Relaxed structures: P63/mmc Sr(0001) on P42/mnm V8N(100)

8 cells of Sr(0001) on 5 of V8N(100), with [11-20] along [010]; the film is strained by +1.4% and −0.3% in the plane and −0.2% along its normal. The learned potential PET-MAD placed the film on the substrate, for up to three pairs of terminations. DFT then relaxed up to 6 Å on each side of the interface, with the rest of the substrate held and the rest of the film rigid, and the same atoms of each slab alone.

The strained slab of P63/mmc Sr(0001) alone (Sr32), relaxed in r2SCAN+rVV10:
32
Lattice="0 8.6726 0 -14.7691 0 0 0 0 24" pbc="T T F"
Sr -13.216 0.972 6.805
Sr -5.831 0.972 6.805
Sr -9.523 3.14 6.805
Sr -2.139 3.14 6.805
Sr -13.216 5.309 6.805
Sr -5.831 5.309 6.805
Sr -9.523 7.477 6.805
Sr -2.139 7.477 6.805
Sr -8.328 0.962 10.245
Sr -0.943 0.962 10.245
Sr -12.02 3.13 10.245
Sr -4.636 3.13 10.245
Sr -8.328 5.298 10.245
Sr -0.943 5.298 10.245
Sr -12.02 7.467 10.245
Sr -4.636 7.467 10.245
Sr -13.198 0.969 13.753
Sr -5.814 0.969 13.753
Sr -9.506 3.137 13.753
Sr -2.122 3.137 13.753
Sr -13.198 5.305 13.753
Sr -5.814 5.305 13.753
Sr -9.506 7.473 13.753
Sr -2.122 7.473 13.753
Sr -8.304 0.971 17.195
Sr -0.92 0.971 17.195
Sr -11.996 3.14 17.195
Sr -4.612 3.14 17.195
Sr -8.304 5.308 17.195
Sr -0.92 5.308 17.195
Sr -11.996 7.476 17.195
Sr -4.612 7.476 17.195

The interface (N15Sr32V120), relaxed in r2SCAN+rVV10:
167
Lattice="0 8.6726 0 -14.7691 0 0 0 0 38.4" pbc="T T F"
V -13.294 1.058 6.682
V -10.341 1.058 6.682
V -7.387 1.058 6.682
V -4.433 1.058 6.682
V -1.479 1.058 6.682
V -11.818 3.21 6.724
V -8.864 3.21 6.724
V -5.911 3.21 6.724
V -2.957 3.21 6.724
V -0.003 3.21 6.724
N -13.297 4.445 7.249
N -10.343 4.445 7.249
N -7.389 4.445 7.249
N -4.435 4.445 7.249
N -1.481 4.445 7.249
V -11.818 5.258 8.357
V -8.864 5.258 8.357
V -5.91 5.258 8.357
V -2.956 5.258 8.357
V -0.002 5.258 8.357
V -13.297 7.572 8.354
V -10.343 7.572 8.354
V -7.39 7.572 8.354
V -4.436 7.572 8.354
V -1.482 7.572 8.354
V -11.817 1.021 8.567
V -8.863 1.021 8.567
V -5.909 1.021 8.567
V -2.955 1.021 8.567
V -0.002 1.021 8.567
V -13.293 3.058 8.747
V -10.339 3.058 8.747
V -7.385 3.058 8.747
V -4.431 3.058 8.747
V -1.477 3.058 8.747
V -11.815 7.333 10.314
V -8.861 7.333 10.314
V -5.908 7.333 10.314
V -2.954 7.333 10.314
V 0 7.333 10.314
V -13.291 5.358 10.58
V -10.338 5.358 10.58
V -7.384 5.358 10.58
V -4.43 5.358 10.58
V -1.476 5.358 10.58
V -13.293 0.991 10.743
V -10.339 0.991 10.743
V -7.385 0.991 10.743
V -4.431 0.991 10.743
V -1.477 0.991 10.743
V -11.816 3.259 10.722
V -8.862 3.259 10.722
V -5.908 3.259 10.722
V -2.954 3.259 10.722
V 0 3.259 10.722
N -11.815 0 11.696
N -8.861 0 11.696
N -5.908 0 11.696
N -2.954 0 11.696
N 0 0 11.696
V -11.815 5.437 12.691
V -8.861 5.437 12.691
V -5.908 5.437 12.691
V -2.954 5.437 12.691
V 0 5.437 12.691
V -13.292 7.695 12.674
V -10.338 7.695 12.674
V -7.385 7.695 12.674
V -4.431 7.695 12.674
V -1.477 7.695 12.674
V -13.292 3.341 12.796
V -10.338 3.341 12.796
V -7.385 3.341 12.796
V -4.431 3.341 12.796
V -1.477 3.341 12.796
V -11.815 1.362 13.058
V -8.861 1.362 13.058
V -5.908 1.362 13.058
V -2.954 1.362 13.058
V 0 1.362 13.058
V -13.292 5.694 14.619
V -10.337 5.682 14.633
V -1.479 5.687 14.631
V -7.366 5.662 14.662
V -4.451 5.665 14.662
V -11.813 7.733 14.911
V -8.853 7.714 14.908
V -5.909 7.689 14.942
V -2.964 7.718 14.902
V -0.001 7.737 14.905
V -14.767 3.332 15.035
V -11.821 3.33 15.034
V -10.355 1.148 15.062
V -7.385 1.133 15.061
V -4.431 1.135 15.059
V -13.292 1.152 15.075
V -1.46 1.152 15.06
V -8.873 3.304 15.069
V -5.904 3.316 15.08
V -2.943 3.309 15.07
N -13.294 4.317 15.971
N -10.363 4.306 15.999
N -7.418 4.284 16.03
N -4.395 4.289 16.036
N -1.454 4.313 15.999
V -11.842 5.442 16.82
V -8.891 5.409 16.84
V -2.922 5.42 16.835
V -14.746 5.453 16.814
V -10.347 7.602 16.945
V -1.467 7.612 16.939
V -5.907 5.226 16.986
V -13.29 7.623 16.994
V -7.364 7.569 16.989
V -4.45 7.578 16.991
V -5.907 1.044 17.141
V -14.765 1.038 17.242
V -11.826 1.035 17.241
V -8.893 1.062 17.159
V -2.92 1.07 17.164
V -13.296 3.139 17.458
V -7.424 3.053 17.511
V -4.383 3.06 17.519
V -10.387 3.15 17.506
V -1.43 3.164 17.508
V -5.897 6.699 18.76
V -8.915 7.538 18.8
V -2.879 7.578 18.799
V -13.326 5.295 18.94
V -11.778 7.436 18.94
V -0.023 7.476 18.934
V -8.118 5.213 18.962
V -3.658 5.217 18.968
V -10.696 5.335 19.007
V -1.13 5.35 19.012
Sr -5.83 0.527 20.429
Sr -13.241 1.784 20.37
Sr -9.428 2.311 20.538
Sr -2.24 2.35 20.564
Sr -5.898 4.519 21.19
Sr -9.391 6.654 21.736
Sr -2.49 6.687 21.709
Sr -13.346 6.121 21.786
Sr -0.644 0.348 24.638
Sr -4.358 2.49 24.626
Sr -11.756 2.673 24.556
Sr -8.064 0.443 24.758
Sr -0.752 4.647 24.93
Sr -8.078 4.642 24.955
Sr -4.555 6.881 24.97
Sr -11.708 7.024 25.167
Sr -12.967 0.393 28.309
Sr -5.582 0.393 28.309
Sr -9.274 2.561 28.309
Sr -1.89 2.561 28.309
Sr -12.967 4.729 28.309
Sr -5.582 4.729 28.309
Sr -9.274 6.897 28.309
Sr -1.89 6.897 28.309
Sr -8.072 0.396 31.751
Sr -0.688 0.396 31.751
Sr -11.765 2.564 31.751
Sr -4.38 2.564 31.751
Sr -8.072 4.732 31.751
Sr -0.688 4.732 31.751
Sr -11.765 6.9 31.751
Sr -4.38 6.9 31.751

The interface (N15Sr32V120), relaxed in r2SCAN+rVV10:
167
Lattice="0 8.6726 0 -14.7691 0 0 0 0 38.4" pbc="T T F"
V -11.823 1.236 6.612
V -8.869 1.236 6.612
V -5.915 1.236 6.612
V -2.961 1.236 6.612
V -0.007 1.236 6.612
V -13.289 3.187 6.703
V -10.335 3.187 6.703
V -7.381 3.187 6.703
V -4.427 3.187 6.703
V -1.473 3.187 6.703
V -11.819 7.429 8.054
V -8.865 7.429 8.054
V -5.911 7.429 8.054
V -2.958 7.429 8.054
V -0.004 7.429 8.054
V -13.291 5.439 8.428
V -10.338 5.439 8.428
V -7.384 5.439 8.428
V -4.43 5.439 8.428
V -1.476 5.439 8.428
V -13.295 1.098 8.606
V -10.341 1.098 8.606
V -7.387 1.098 8.606
V -4.433 1.098 8.606
V -1.48 1.098 8.606
V -11.815 3.263 8.608
V -8.861 3.263 8.608
V -5.907 3.263 8.608
V -2.954 3.263 8.608
V 0 3.263 8.608
N -11.818 8.632 9.515
N -8.864 8.632 9.515
N -5.911 8.632 9.515
N -2.957 8.632 9.515
N -0.003 8.632 9.515
V -14.768 5.497 10.485
V -11.814 5.497 10.485
V -8.86 5.497 10.485
V -5.906 5.497 10.485
V -2.952 5.497 10.485
V -13.296 7.683 10.485
V -10.342 7.683 10.485
V -7.388 7.683 10.485
V -4.434 7.683 10.485
V -1.48 7.683 10.485
V -13.292 3.375 10.658
V -10.338 3.375 10.658
V -7.384 3.375 10.658
V -4.431 3.375 10.658
V -1.477 3.375 10.658
V -11.817 1.338 10.883
V -8.863 1.338 10.883
V -5.909 1.338 10.883
V -2.956 1.338 10.883
V -0.002 1.338 10.883
V -13.292 5.698 12.482
V -10.338 5.698 12.482
V -7.385 5.698 12.482
V -4.431 5.698 12.482
V -1.477 5.698 12.482
V -11.815 7.677 12.743
V -8.861 7.677 12.743
V -5.908 7.677 12.743
V -2.954 7.677 12.743
V 0 7.677 12.743
V -13.292 1.101 12.848
V -10.338 1.101 12.848
V -7.385 1.101 12.848
V -4.431 1.101 12.848
V -1.477 1.101 12.848
V -11.815 3.359 12.866
V -8.861 3.359 12.866
V -5.908 3.359 12.866
V -2.954 3.359 12.866
V 0 3.359 12.866
N -13.292 4.332 13.835
N -10.336 4.335 13.835
N -7.383 4.338 13.837
N -4.433 4.338 13.837
N -1.479 4.335 13.835
V -11.814 5.33 14.773
V -8.859 5.349 14.77
V -2.956 5.348 14.77
V -0.001 5.329 14.774
V -5.907 5.359 14.769
V -13.291 7.583 14.818
V -10.334 7.595 14.827
V -7.381 7.612 14.84
V -4.432 7.612 14.84
V -1.48 7.594 14.826
V -11.815 1.015 14.932
V -8.86 1.026 14.947
V -2.953 1.027 14.947
V 0.001 1.013 14.932
V -5.907 1.034 14.954
V -13.291 2.988 15.203
V -10.333 2.996 15.204
V -7.38 3.005 15.211
V -4.434 3.005 15.21
V -1.482 2.995 15.204
V -11.812 7.345 16.81
V -0.001 7.344 16.809
V -8.86 7.383 16.828
V -5.907 7.406 16.841
V -2.951 7.379 16.827
V -7.376 5.384 16.95
V -4.438 5.382 16.948
V -13.29 5.311 16.97
V -10.325 5.34 16.952
V -1.488 5.338 16.954
V -13.292 0.862 17.102
V -10.361 0.901 17.161
V -7.396 0.937 17.218
V -4.414 0.934 17.216
V -1.452 0.898 17.159
V -11.803 3.207 17.218
V -0.012 3.213 17.213
V -8.846 3.263 17.213
V -5.906 3.3 17.217
V -2.971 3.256 17.217
N -14.745 0.121 18.321
N -11.837 0.126 18.317
N -8.889 0.116 18.332
N -5.905 0.125 18.35
N -2.921 0.115 18.328
V -13.292 7.487 18.816
V -11.733 5.231 18.879
V -8.78 5.243 18.881
V -3.035 5.241 18.876
V -0.065 5.228 18.888
V -5.911 5.282 18.885
V -10.386 7.53 18.86
V -1.423 7.523 18.852
V -7.41 7.569 18.905
V -4.399 7.572 18.909
Sr -13.277 1.816 20.102
Sr -9.534 1.893 20.216
Sr -2.243 1.876 20.214
Sr -5.886 1.949 20.255
Sr -13.245 6.061 21.673
Sr -9.525 6.209 21.695
Sr -2.209 6.18 21.69
Sr -5.867 6.33 21.716
Sr -11.407 0.726 24.364
Sr -4.011 0.734 24.414
Sr -7.702 3.078 24.427
Sr -0.325 3.06 24.423
Sr -0.314 7.417 25.041
Sr -11.392 5.047 25.1
Sr -4.022 5.052 25.101
Sr -7.718 7.451 25.08
Sr -8.89 0.821 28.294
Sr -1.505 0.821 28.294
Sr -12.582 2.989 28.294
Sr -5.197 2.989 28.294
Sr -8.89 5.157 28.294
Sr -1.505 5.157 28.294
Sr -12.582 7.325 28.294
Sr -5.197 7.325 28.294
Sr -11.38 0.823 31.735
Sr -3.995 0.823 31.735
Sr -7.688 2.991 31.735
Sr -0.303 2.991 31.735
Sr -11.38 5.16 31.735
Sr -3.995 5.16 31.735
Sr -7.688 7.328 31.735
Sr -0.303 7.328 31.735
